Relaxed structures from a DFT study of a Si dangling bond (backed by three N) near the interface of Si3N4 on the polar faces of Al0.25Ga0.75N

They can include metastable forms and reference structures, such as a clean host or a free molecule. Learned potentials proposed many of the starting structures, and made any amorphous part.

A reaction's end (Al20FGa55H21N146Si50, net moment 1 μB), relaxed in r2SCAN:
293
Lattice="11.4786 0 0 -0.4415 11.4701 0 -0.3003 -0.2072 23.7841" pbc="T T T"
H 7.285 10.335 0.009
N 10.194 1.198 0.474
N 0.04 6.631 0.537
N 9.176 4.407 0.682
N 6.991 1.981 0.781
N 3.832 2.715 0.838
N 0.748 3.519 0.841
N 6.089 5.027 0.773
N 2.125 8.898 0.835
N 10.562 9.681 0.814
N 4.305 11.081 0.777
N 1.635 0.417 0.942
N 3.101 5.805 0.943
N 8.303 7.37 0.912
N 5.242 8.042 0.904
N 7.47 10.424 0.998
Ga 8.742 2.497 1.241
Ga 10.138 7.857 1.326
Al 9.249 10.968 1.31
Ga 6.538 0.278 1.421
Ga 3.359 0.893 1.436
Al 0.403 1.677 1.354
Ga 5.689 3.188 1.399
Ga 10.952 4.872 1.4
Ga 7.836 5.573 1.443
Al 4.762 6.27 1.448
Ga 1.791 7.049 1.369
Al 0.839 10.188 1.407
Ga 2.578 4.098 1.456
Ga 6.987 8.634 1.531
Ga 3.901 9.331 1.49
N 9.228 10.937 3.228
N 0.358 1.754 3.269
N 8.791 2.515 3.25
N 10.965 4.846 3.31
N 10.103 7.843 3.286
N 0.861 10.076 3.318
N 6.528 0.206 3.368
N 3.491 0.954 3.381
N 5.663 3.321 3.356
N 2.576 4.057 3.402
N 7.826 5.548 3.365
N 4.824 6.33 3.369
N 1.736 7.113 3.367
N 6.948 8.614 3.442
N 3.897 9.321 3.416
Ga 1.684 0.445 3.917
Ga 10.098 1.241 3.939
Ga 6.998 2.013 3.929
Ga 9.202 4.287 3.949
Al 3.042 5.83 3.922
Ga 10.547 9.649 3.925
Ga 3.903 2.754 3.985
Ga 0.805 3.518 3.963
Al 6.088 5.057 3.971
Ga -0.032 6.61 3.988
Ga 8.332 7.344 3.971
Al 5.217 8.079 4.009
Al 2.137 8.856 3.991
Ga 7.456 10.434 3.964
Ga 4.345 11.144 4.03
N 3 5.845 5.847
N 1.694 0.46 5.889
N 10.098 1.228 5.891
N 6.989 1.958 5.9
N 3.896 2.751 5.927
N 0.776 3.544 5.918
N 9.254 4.301 5.898
N 6.108 5.044 5.856
N -0.029 6.559 5.939
N 8.337 7.361 5.908
N 5.193 8.131 5.889
N 2.165 8.853 5.893
N 10.537 9.652 5.877
N 7.423 10.456 5.916
N 4.37 11.13 5.982
Al 6.549 0.214 6.528
Ga 8.763 2.5 6.51
Ga 5.671 3.26 6.531
Ga 2.571 4.052 6.52
Al 10.984 4.802 6.519
Ga 7.875 5.559 6.494
Ga 4.775 6.321 6.515
Al 1.723 7.096 6.489
Ga 10.114 7.874 6.528
Ga 6.978 8.644 6.501
Al 3.895 9.366 6.52
Ga 0.833 10.145 6.546
Ga 9.212 10.916 6.539
Ga 3.454 0.964 6.56
Ga 0.386 1.738 6.555
N 6.539 0.217 8.432
N 10.994 4.791 8.414
N 7.829 5.555 8.43
N 1.729 7.097 8.378
N 6.947 8.627 8.445
N 3.924 9.33 8.41
N 3.424 1.002 8.522
N 0.42 1.701 8.525
N 8.76 2.503 8.451
N 5.633 3.286 8.489
N 2.613 4.007 8.481
N 4.83 6.317 8.474
N 10.109 7.911 8.47
N 0.848 10.192 8.519
N 9.214 10.915 8.49
Ga 9.202 4.313 9.026
Al 6.109 5.034 9.049
Ga -0.036 6.603 9.023
Ga 8.317 7.361 9.012
Al 5.224 8.092 9.027
Ga 10.09 1.236 9.106
Ga 6.983 2 9.089
Al 3.901 2.758 9.1
Ga 0.844 3.517 9.129
Ga 3.023 5.816 9.087
Ga 2.156 8.859 9.11
Ga 7.429 10.409 9.082
Ga 4.311 11.136 9.062
Al 1.72 0.454 9.166
Ga 10.561 9.694 9.186
N 9.198 4.315 10.949
N 6.131 5.004 10.943
N -0.013 6.643 10.945
N 8.346 7.382 10.921
N 5.213 8.09 10.914
N 3.906 2.766 10.999
N 2.968 5.843 11.034
N 7.431 10.414 11.044
N 4.264 11.052 11.002
N 1.688 0.455 11.089
N 10.071 1.296 11.05
N 7.042 1.985 11.06
N 0.82 3.495 11.129
N 2.182 8.808 11.078
N 10.56 9.756 11.205
Ga 10.971 4.868 11.524
Ga 6.465 0.173 11.585
Al 8.79 2.58 11.576
Ga 5.672 3.233 11.629
Ga 7.864 5.621 11.581
Ga 4.786 6.276 11.554
Ga 10.103 7.901 11.597
Ga 6.986 8.598 11.561
Al 3.93 9.271 11.603
Ga 3.476 0.971 11.71
Al 0.354 1.707 11.651
Al 1.673 7.072 11.672
Ga 2.606 4.058 11.778
Ga 9.133 11.027 11.753
Ga 0.944 10.12 11.865
H 0.232 1.504 13.229
H 3.706 1.126 13.287
N 6.092 0.028 13.416
N 8.954 2.946 13.382
N 6.984 8.281 13.448
N 10.801 5.202 13.451
N 8.08 5.769 13.496
N 5.005 6.118 13.453
N 1.4 7.154 13.544
N 9.999 7.816 13.488
N 4.059 8.702 13.553
N 5.575 3.153 13.728
N 2.951 4.277 13.652
N 9.024 0.004 13.799
N 1.572 9.836 13.814
H 6.546 3.408 13.944
H -0.01 4.533 13.869
Si 9.156 4.566 13.932
H 4.262 9.636 13.947
Si 8.403 7.414 14.001
Si 5.491 7.626 14.041
Si -0.208 6.842 14.113
Si 4.549 4.665 14.209
H 0.443 2.644 14.294
Si 2.383 8.35 14.309
H 9.318 10.973 14.352
Si 5.608 1.357 14.451
Si 6.956 11.2 14.475
Si 8.845 1.729 14.567
N 0.552 3.385 15
N 7.264 1.397 15.143
Si 2.173 3.895 15.113
Si 0.896 10.606 15.111
N 1.525 0.807 15.382
N 10.672 10.645 15.538
N 9.213 4.318 15.599
N 3.372 2.739 15.708
N 8.477 7.861 15.703
N 4.662 0.468 15.773
N 10.097 1.835 15.776
N 5.689 7.674 15.753
N 6.584 10.19 15.77
N 4.687 4.847 15.942
N -0.377 6.796 15.866
Si 10.622 3.456 16.032
N 2.804 8.056 16.003
Si -0.101 0.804 16.144
Si 3.025 1.179 16.146
H 9.013 5.098 16.209
N 1.94 5.254 16.235
Si 7.053 8.608 16.275
Si 9.811 7.586 16.748
Si 4.364 7.947 16.729
Si 4.539 3.353 16.84
N 1.289 10.025 16.754
Si 5.279 10.873 16.779
H 6.43 2.082 16.934
Si 3.425 5.389 17.046
Si 0.498 5.753 17.004
Si -0.362 10.194 17.157
N 4.254 9.577 17.395
N 11.087 4.201 17.475
F 6.963 5.778 17.483
Si 2.51 9.173 17.464
N 5.696 2.375 17.586
N 2.595 1.353 17.794
N 10.307 8.912 17.801
N -0.142 0.307 17.87
N 9.442 6.425 17.948
N 6.86 0.127 18.037
N 4.001 6.717 17.962
N 7.153 8.805 17.974
N 3.486 4.009 18.055
H 2.035 0.618 18.197
N 0.631 6.752 18.439
H 5.743 7.038 18.373
H 8.767 2.141 18.525
Si 8.012 5.939 18.666
Si 7.376 10.359 18.745
Si 2.669 2.733 18.797
Si 10.107 3.867 18.931
Si 5.918 1.279 19.013
N 9.67 2.194 18.99
Si 10.602 6.518 19.234
N 2.112 8.854 19.199
Si 10.372 0.67 19.289
N 8.407 4.407 19.257
N 8.98 10.667 19.384
Si 6.447 8.063 19.479
Si 10.11 9.292 19.502
Si 4.265 6.28 19.719
N 4.98 -0.059 19.815
N 1.296 3.024 19.831
Si 1.615 7.271 19.802
N 10.963 4.983 19.937
N 3.81 2.308 19.985
N 5.42 4.907 20.03
N 2.564 5.854 20.148
N 7.507 6.845 20.052
N 6.401 2.482 20.235
N 9.906 7.765 20.177
N 4.857 7.922 20.21
N 6.616 9.709 20.15
Si 7.12 4.043 20.314
N 2.143 0.321 20.367
Si 1.72 10.067 20.446
Si 1.142 4.652 20.486
N -0.026 9.883 20.46
Si 4.895 3.373 20.618
Si 3.776 0.746 20.654
Si 4.785 9.734 20.668
Si 1.129 1.593 20.918
N 10.993 0.926 21.01
H -0.389 10.692 20.983
Si 8.685 7.356 21.306
N 0.708 7.366 21.418
H 0.169 8.233 21.38
N 3.134 9.887 21.543
Si 7.251 10.063 21.748
N 8.37 0.257 22.011
N 7.344 4.323 22.049
N 0.779 4.826 22.197
N 9.546 6.019 22.209
N 8.19 8.717 22.168
N 4.076 0.947 22.334
N 4.505 3.651 22.274
N 5.534 10.153 22.263
H 7.567 0.79 22.366
Si 9.804 1.244 22.374
N 1.668 2.295 22.402
N 10.106 3.03 22.378
H 5.475 6.145 22.403
Si -0.164 6.238 22.501
Si 8.958 4.399 22.692
Si 5.761 4.753 22.805
Si 4.052 10.832 22.813
Si 3.423 2.415 22.902
Si 0.368 3.346 22.902
H 1.902 8.672 23.597
H 10.21 9.45 23.573
H 7.947 7.324 23.684
H 4.968 7.892 23.666

A reaction's end (Al20FGa55H21N146Si50, net moment 1 μB), relaxed in r2SCAN under constraints:
293
Lattice="11.4786 0 0 -0.4415 11.4701 0 -0.3003 -0.2072 23.7841" pbc="T T T"
H 7.29 10.309 0.019
N 10.201 1.203 0.472
N 0.059 6.634 0.555
N 9.182 4.412 0.687
N 6.994 1.984 0.785
N 3.836 2.715 0.84
N 0.756 3.524 0.841
N 6.096 5.029 0.777
N 2.134 8.899 0.838
N 10.57 9.681 0.821
N 4.311 11.079 0.774
N 1.641 0.418 0.943
N 3.109 5.806 0.948
N 8.309 7.371 0.925
N 5.25 8.043 0.909
N 7.473 10.425 1.005
Ga 8.747 2.5 1.239
Ga 10.148 7.859 1.331
Al 9.255 10.968 1.308
Ga 6.543 0.279 1.418
Ga 3.365 0.892 1.434
Al 0.409 1.68 1.35
Ga 5.692 3.19 1.399
Ga 10.959 4.875 1.403
Ga 1.802 7.052 1.381
Al 0.845 10.188 1.406
Ga 2.584 4.099 1.457
Ga 7.841 5.572 1.451
Al 4.77 6.271 1.452
Ga 6.992 8.636 1.541
Ga 3.909 9.332 1.492
N 9.232 10.938 3.228
N 0.362 1.755 3.267
N 8.794 2.515 3.25
N 10.969 4.846 3.314
N 10.107 7.842 3.291
N 0.866 10.075 3.319
N 6.531 0.206 3.367
N 3.495 0.954 3.381
N 5.665 3.321 3.358
N 2.58 4.057 3.405
N 7.829 5.547 3.372
N 4.829 6.33 3.373
N 1.742 7.113 3.375
N 6.951 8.614 3.45
N 3.901 9.321 3.418
Ga 1.687 0.444 3.913
Ga 10.101 1.241 3.936
Ga 7.001 2.013 3.926
Ga 9.206 4.285 3.949
Al 3.046 5.829 3.924
Ga 10.551 9.65 3.924
Ga 3.905 2.753 3.985
Ga 0.809 3.517 3.962
Al 6.09 5.057 3.973
Ga -0.028 6.61 3.989
Ga 8.336 7.344 3.974
Al 5.22 8.079 4.012
Al 2.141 8.857 3.994
Ga 7.46 10.435 3.963
Ga 4.348 11.143 4.029
N 3 5.843 5.849
N 1.696 0.458 5.888
N 10.099 1.225 5.889
N 6.989 1.956 5.899
N 3.896 2.749 5.928
N 0.777 3.542 5.918
N 9.254 4.299 5.899
N 6.107 5.042 5.858
N -0.028 6.558 5.94
N 8.337 7.36 5.91
N 5.192 8.129 5.892
N 2.166 8.852 5.896
N 10.539 9.651 5.876
N 7.424 10.454 5.916
N 4.37 11.128 5.982
Al 6.549 0.21 6.526
Ga 8.764 2.497 6.505
Ga 5.67 3.257 6.528
Ga 2.571 4.05 6.519
Al 10.985 4.801 6.516
Ga 7.875 5.557 6.49
Ga 4.775 6.32 6.515
Al 1.723 7.095 6.489
Ga 10.116 7.874 6.527
Ga 6.978 8.643 6.5
Al 3.894 9.365 6.522
Ga 0.833 10.144 6.546
Ga 9.213 10.913 6.536
Ga 3.455 0.961 6.559
Ga 0.387 1.736 6.551
N 6.536 0.21 8.43
N 8.759 2.498 8.447
N 10.993 4.79 8.411
N 7.825 5.553 8.425
N 1.727 7.095 8.379
N 6.943 8.624 8.445
N 3.921 9.328 8.413
N 3.422 0.998 8.524
N 0.419 1.697 8.522
N 5.63 3.282 8.487
N 2.611 4.006 8.482
N 4.826 6.315 8.475
N 10.107 7.91 8.468
N 0.846 10.19 8.52
N 9.212 10.909 8.488
Ga 9.2 4.31 9.015
Al 6.106 5.032 9.041
Ga -0.039 6.602 9.021
Ga 8.315 7.359 9.007
Al 5.221 8.089 9.027
Ga 10.089 1.229 9.1
Ga 6.98 1.992 9.077
Al 3.896 2.754 9.095
Ga 0.839 3.514 9.122
Ga 3.019 5.814 9.087
Ga 2.152 8.856 9.112
Ga 7.429 10.405 9.081
Ga 4.309 11.132 9.063
Al 1.717 0.451 9.166
Ga 10.559 9.69 9.188
N 9.193 4.31 10.934
N 6.124 5.001 10.936
N -0.018 6.642 10.942
N 8.341 7.381 10.914
N 5.206 8.083 10.916
N 10.069 1.286 11.041
N 7.035 1.974 11.047
N 3.897 2.764 10.999
N 2.962 5.841 11.039
N 7.429 10.407 11.044
N 4.261 11.046 11.006
N 1.685 0.452 11.092
N 0.813 3.492 11.122
N 2.175 8.805 11.081
N 10.556 9.751 11.209
Ga 10.963 4.867 11.512
Ga 4.783 6.271 11.55
Ga 6.465 0.163 11.586
Al 0.347 1.704 11.648
Al 8.785 2.571 11.551
Ga 5.672 3.225 11.6
Ga 7.862 5.618 11.569
Ga 10.094 7.896 11.601
Ga 6.982 8.591 11.561
Al 3.923 9.265 11.605
Ga 3.472 0.964 11.709
Al 1.663 7.071 11.679
Ga 2.592 4.054 11.761
Ga 9.129 11.022 11.759
Ga 0.938 10.116 11.869
H 0.227 1.52 13.228
H 3.712 1.125 13.286
N 8.939 2.933 13.344
N 6.102 0.016 13.421
N 10.793 5.198 13.434
N 6.967 8.265 13.444
N 8.066 5.759 13.476
N 4.995 6.095 13.463
N 9.981 7.807 13.49
N 1.384 7.151 13.553
N 4.046 8.686 13.554
N 5.567 3.141 13.718
N 2.924 4.266 13.657
N 9.026 0.001 13.803
N 1.57 9.838 13.819
H 6.537 3.411 13.925
H -0.022 4.531 13.855
Si 9.149 4.556 13.904
Si 8.386 7.399 14.009
Si 5.477 7.617 14.039
H 4.256 9.618 13.95
Si -0.228 6.837 14.121
Si 4.53 4.621 14.155
H 0.414 2.662 14.298
Si 2.368 8.346 14.32
Si 5.62 1.346 14.446
H 9.326 10.981 14.358
Si 6.966 11.192 14.488
Si 8.846 1.744 14.559
N 0.523 3.4 15.007
N 7.265 1.4 15.145
Si 2.133 3.907 15.12
Si 0.899 10.622 15.112
N 1.53 0.829 15.37
N 9.24 4.339 15.55
N 10.675 10.666 15.531
N 3.369 2.792 15.72
N 8.463 7.881 15.701
N 4.659 0.497 15.769
N 10.091 1.842 15.777
N 5.669 7.661 15.751
N 6.575 10.181 15.783
N -0.391 6.802 15.874
Si 10.588 3.476 16.041
N 4.736 4.842 15.958
N 2.792 8.05 16.014
Si -0.102 0.822 16.143
Si 3.024 1.209 16.131
H 8.533 4.779 16.154
H 5.693 5.288 16.195
N 1.929 5.256 16.253
Si 7.033 8.588 16.293
F 7.072 5.269 16.62
Si 4.358 7.945 16.748
Si 9.779 7.572 16.756
N 1.282 10.046 16.754
Si 5.271 10.877 16.782
H 6.433 2.092 16.943
Si 4.524 3.32 16.891
Si 0.461 5.76 17.015
Si 3.372 5.405 17.113
Si -0.376 10.207 17.152
N 4.235 9.591 17.38
N 11.062 4.213 17.484
Si 2.497 9.179 17.456
N 5.698 2.367 17.603
N 2.599 1.373 17.784
N 10.294 8.923 17.794
N -0.147 0.33 17.864
N 4.061 6.697 17.945
N 6.861 0.127 18.038
N 9.369 6.46 17.977
N 7.096 8.783 18.002
N 3.478 4.007 18.072
H 2.062 0.617 18.184
H 8.727 2.148 18.522
N 0.589 6.748 18.453
Si 7.87 6.043 18.681
Si 7.377 10.36 18.746
Si 2.655 2.729 18.819
Si 10.029 3.913 18.914
Si 5.933 1.275 19.031
N 9.627 2.223 18.99
N 8.329 4.458 19.202
Si 10.541 6.528 19.242
N 2.107 8.851 19.187
Si 10.356 0.702 19.28
N 8.982 10.684 19.369
Si 10.118 9.309 19.5
Si 6.528 8.077 19.552
Si 4.284 6.288 19.686
N 4.992 -0.054 19.818
N 1.284 3.033 19.832
Si 1.597 7.273 19.798
N 10.91 4.989 19.947
N 3.805 2.311 19.995
N 5.417 4.908 20.03
N 2.562 5.866 20.116
N 4.903 7.922 20.114
N 6.4 2.488 20.244
N 7.528 6.876 20.22
N 9.921 7.796 20.202
N 6.652 9.73 20.178
Si 7.107 4.065 20.306
N 2.15 0.327 20.364
Si 1.726 10.069 20.434
Si 1.107 4.662 20.471
N -0.016 9.903 20.451
Si 4.894 3.374 20.626
Si 3.782 0.743 20.659
Si 4.809 9.727 20.657
Si 1.127 1.597 20.918
N 10.987 0.946 21.001
H -0.377 10.713 20.969
N 0.723 7.379 21.433
Si 8.731 7.415 21.377
H 0.177 8.24 21.39
N 3.152 9.883 21.523
Si 7.28 10.111 21.771
N 8.361 0.312 22.001
N 7.353 4.33 22.049
N 0.785 4.834 22.189
N 9.57 6.049 22.25
N 8.265 8.808 22.218
N 4.078 0.944 22.337
H 7.552 0.862 22.312
N 4.513 3.65 22.282
N 5.545 10.151 22.263
Si 9.805 1.27 22.372
N 1.671 2.298 22.401
N 10.113 3.049 22.384
H 5.469 6.145 22.406
Si -0.143 6.25 22.519
Si 8.966 4.421 22.696
Si 5.77 4.756 22.808
Si 4.061 10.828 22.808
Si 3.427 2.414 22.904
Si 0.375 3.355 22.901
H 1.907 8.667 23.601
H 10.197 9.449 23.58
H 7.948 7.315 23.699
H 4.98 7.893 23.672

A reaction's end (Al20FGa55H21N146Si50, net moment 1 μB), relaxed in r2SCAN:
293
Lattice="11.4786 0 0 -0.4415 11.4701 0 -0.3003 -0.2072 23.7841" pbc="T T T"
H 7.272 10.322 0.018
N 10.199 1.203 0.476
N 0.045 6.634 0.54
N 9.178 4.41 0.684
N 6.993 1.983 0.782
N 3.835 2.716 0.837
N 0.752 3.523 0.842
N 6.09 5.028 0.772
N 2.128 8.9 0.836
N 10.564 9.683 0.816
N 4.307 11.081 0.777
N 1.638 0.419 0.943
N 3.104 5.807 0.944
N 8.305 7.372 0.917
N 5.245 8.044 0.907
N 7.47 10.425 1.002
Ga 8.744 2.5 1.243
Ga 10.142 7.86 1.328
Al 9.251 10.971 1.31
Ga 6.539 0.28 1.422
Ga 3.361 0.895 1.437
Al 0.407 1.68 1.355
Ga 5.691 3.19 1.399
Ga 10.955 4.875 1.401
Ga 7.837 5.574 1.445
Al 4.765 6.271 1.45
Ga 1.794 7.051 1.372
Al 0.842 10.19 1.409
Ga 2.582 4.099 1.456
Ga 6.989 8.634 1.539
Ga 3.904 9.332 1.492
N 9.23 10.939 3.228
N 0.36 1.756 3.27
N 8.792 2.517 3.251
N 10.967 4.848 3.312
N 10.105 7.844 3.288
N 0.863 10.078 3.319
N 6.529 0.208 3.369
N 3.493 0.956 3.382
N 5.664 3.322 3.356
N 2.578 4.058 3.403
N 7.827 5.549 3.367
N 4.826 6.331 3.37
N 1.738 7.114 3.369
N 6.95 8.615 3.447
N 3.899 9.322 3.417
Ga 1.686 0.446 3.918
Ga 10.099 1.243 3.94
Ga 7 2.015 3.93
Al 3.044 5.831 3.923
Ga 10.549 9.651 3.926
Ga 3.905 2.755 3.986
Ga 0.807 3.519 3.965
Ga 9.204 4.288 3.95
Al 6.089 5.058 3.972
Ga -0.031 6.612 3.989
Ga 8.334 7.345 3.974
Al 5.218 8.08 4.011
Al 2.139 8.858 3.993
Ga 7.458 10.436 3.966
Ga 4.346 11.145 4.032
N 3 5.846 5.848
N 1.695 0.462 5.89
N 10.099 1.229 5.892
N 6.99 1.959 5.9
N 3.897 2.752 5.928
N 0.777 3.546 5.919
N 9.255 4.302 5.899
N 6.108 5.045 5.857
N -0.029 6.56 5.94
N 8.338 7.362 5.909
N 5.193 8.131 5.89
N 2.166 8.854 5.895
N 10.538 9.654 5.877
N 7.425 10.457 5.918
N 4.371 11.131 5.983
Al 6.55 0.215 6.529
Ga 8.764 2.501 6.512
Ga 5.671 3.26 6.532
Ga 2.572 4.053 6.521
Al 10.985 4.804 6.52
Ga 7.876 5.559 6.495
Ga 4.776 6.322 6.516
Al 1.723 7.097 6.49
Ga 10.115 7.876 6.529
Ga 6.979 8.645 6.502
Al 3.895 9.367 6.522
Ga 0.833 10.147 6.548
Ga 9.213 10.918 6.54
Ga 3.455 0.966 6.561
Ga 0.387 1.739 6.556
N 6.539 0.217 8.432
N 10.994 4.792 8.416
N 7.829 5.555 8.431
N 1.729 7.098 8.378
N 6.947 8.627 8.445
N 3.924 9.331 8.411
N 3.424 1.003 8.523
N 0.42 1.701 8.527
N 8.76 2.504 8.453
N 5.633 3.285 8.49
N 2.614 4.008 8.482
N 4.83 6.317 8.474
N 10.109 7.913 8.47
N 0.848 10.194 8.52
N 9.215 10.916 8.491
Ga 9.202 4.313 9.027
Al 6.109 5.034 9.048
Ga -0.036 6.606 9.024
Ga 8.317 7.362 9.012
Al 5.224 8.092 9.027
Ga 10.09 1.237 9.109
Ga 6.983 1.999 9.091
Al 3.901 2.758 9.101
Ga 0.844 3.518 9.13
Ga 3.023 5.817 9.088
Ga 2.156 8.859 9.111
Ga 7.43 10.41 9.082
Ga 4.311 11.136 9.062
Al 1.721 0.455 9.168
Ga 10.562 9.695 9.188
N 6.13 5.003 10.941
N -0.015 6.646 10.945
N 8.345 7.384 10.92
N 5.212 8.09 10.913
N 3.905 2.767 11
N 9.196 4.315 10.951
N 2.966 5.844 11.034
N 7.433 10.412 11.043
N 4.264 11.051 11.002
N 1.69 0.456 11.094
N 10.07 1.298 11.053
N 7.041 1.982 11.063
N 0.82 3.496 11.128
N 2.18 8.809 11.078
N 10.56 9.757 11.208
Ga 10.971 4.87 11.519
Ga 6.467 0.167 11.587
Al 8.788 2.581 11.578
Ga 5.671 3.232 11.631
Ga 7.861 5.624 11.578
Ga 4.784 6.275 11.554
Ga 10.1 7.902 11.601
Ga 6.985 8.598 11.561
Al 3.929 9.27 11.604
Ga 3.48 0.971 11.708
Al 0.354 1.709 11.653
Al 1.671 7.073 11.674
Ga 2.605 4.059 11.779
Ga 9.132 11.027 11.755
Ga 0.945 10.119 11.868
H 0.231 1.509 13.231
H 3.74 1.13 13.288
N 6.09 -0.002 13.416
N 8.944 2.948 13.386
N 10.8 5.205 13.444
N 6.979 8.286 13.448
N 8.075 5.774 13.492
N 5.005 6.115 13.451
N 1.394 7.156 13.545
N 9.992 7.82 13.495
N 4.054 8.699 13.549
N 5.572 3.145 13.723
N 2.95 4.277 13.651
N 9.021 -0.003 13.8
N 1.569 9.836 13.814
H 6.544 3.392 13.945
H -0.013 4.537 13.866
Si 9.155 4.572 13.92
H 4.259 9.633 13.944
Si 8.394 7.418 14.006
Si 5.484 7.626 14.038
Si -0.213 6.845 14.114
Si 4.551 4.661 14.207
H 0.443 2.648 14.292
Si 2.381 8.349 14.313
Si 5.593 1.337 14.437
H 9.319 10.971 14.352
Si 6.954 11.18 14.48
Si 8.836 1.721 14.562
N 0.552 3.39 14.998
N 7.253 1.383 15.13
Si 2.172 3.9 15.114
Si 0.889 10.604 15.11
N 1.518 0.805 15.379
N 10.663 10.647 15.534
N 9.234 4.349 15.588
N 3.361 2.736 15.705
N 5.677 7.671 15.745
N 8.464 7.856 15.716
N 4.65 0.458 15.763
N 10.092 1.842 15.769
N 6.591 10.18 15.79
N 4.691 4.836 15.938
N -0.384 6.796 15.869
Si 10.625 3.461 16.028
N 2.802 8.052 16.002
Si -0.108 0.807 16.138
Si 3.017 1.175 16.145
H 9.05 5.132 16.199
N 1.945 5.256 16.237
Si 7.031 8.587 16.295
Si 4.364 7.929 16.745
Si 4.522 3.348 16.837
Si 9.805 7.587 16.751
N 1.279 10.022 16.752
Si 5.265 10.864 16.775
H 6.382 2.045 16.93
Si 0.502 5.756 17.003
H 7.961 3.154 17.052
Si 3.434 5.4 17.05
Si -0.371 10.197 17.153
N 4.242 9.577 17.387
N 11.08 4.207 17.475
Si 2.506 9.167 17.452
N 5.653 2.342 17.584
F 6.815 5.975 17.652
N 2.587 1.353 17.794
N 10.297 8.915 17.799
N -0.151 0.312 17.864
N 6.851 0.123 18.032
N 9.418 6.433 17.953
N 4.027 6.711 17.954
N 7.086 8.772 18.008
N 3.482 4.011 18.055
H 2.021 0.62 18.195
H 8.827 2.154 18.41
N 0.624 6.754 18.438
Si 7.995 5.978 18.708
Si 7.373 10.364 18.735
Si 2.667 2.734 18.795
Si 10.099 3.877 18.932
Si 5.915 1.274 19.012
N 9.661 2.203 19.001
Si 10.596 6.519 19.234
N 2.111 8.854 19.194
Si 10.367 0.68 19.287
N 8.396 4.435 19.264
N 8.979 10.669 19.369
Si 10.112 9.297 19.502
Si 6.502 8.133 19.566
Si 4.28 6.276 19.672
N 4.978 -0.062 19.816
N 1.298 3.028 19.832
Si 1.621 7.27 19.796
N 10.96 4.987 19.94
N 3.807 2.308 19.985
N 5.43 4.905 20.029
N 2.575 5.859 20.142
N 7.503 6.872 20.099
N 4.899 7.923 20.124
N 6.399 2.477 20.23
N 9.91 7.77 20.179
N 6.641 9.758 20.175
Si 7.116 4.036 20.316
N 2.143 0.32 20.371
Si 1.72 10.065 20.439
Si 1.147 4.657 20.483
N -0.025 9.889 20.457
Si 4.893 3.375 20.614
Si 3.775 0.747 20.654
Si 4.783 9.738 20.66
Si 1.129 1.597 20.917
N 10.99 0.934 21.008
H -0.386 10.7 20.977
Si 8.703 7.378 21.329
N 0.714 7.369 21.417
H 0.174 8.234 21.376
N 3.139 9.875 21.536
Si 7.263 10.097 21.773
N 8.369 0.285 22.019
N 7.347 4.319 22.05
N 0.785 4.831 22.195
N 9.551 6.03 22.218
N 8.21 8.75 22.178
N 4.074 0.943 22.334
N 4.508 3.648 22.273
N 5.533 10.148 22.264
H 7.565 0.829 22.357
Si 9.809 1.258 22.378
N 1.67 2.297 22.402
N 10.111 3.04 22.38
H 5.474 6.144 22.399
Si -0.156 6.243 22.503
Si 8.96 4.407 22.695
Si 5.763 4.753 22.803
Si 4.051 10.828 22.812
Si 3.425 2.414 22.901
Si 0.373 3.352 22.903
H 1.904 8.673 23.599
H 10.211 9.453 23.576
H 7.946 7.322 23.689
H 4.974 7.895 23.67
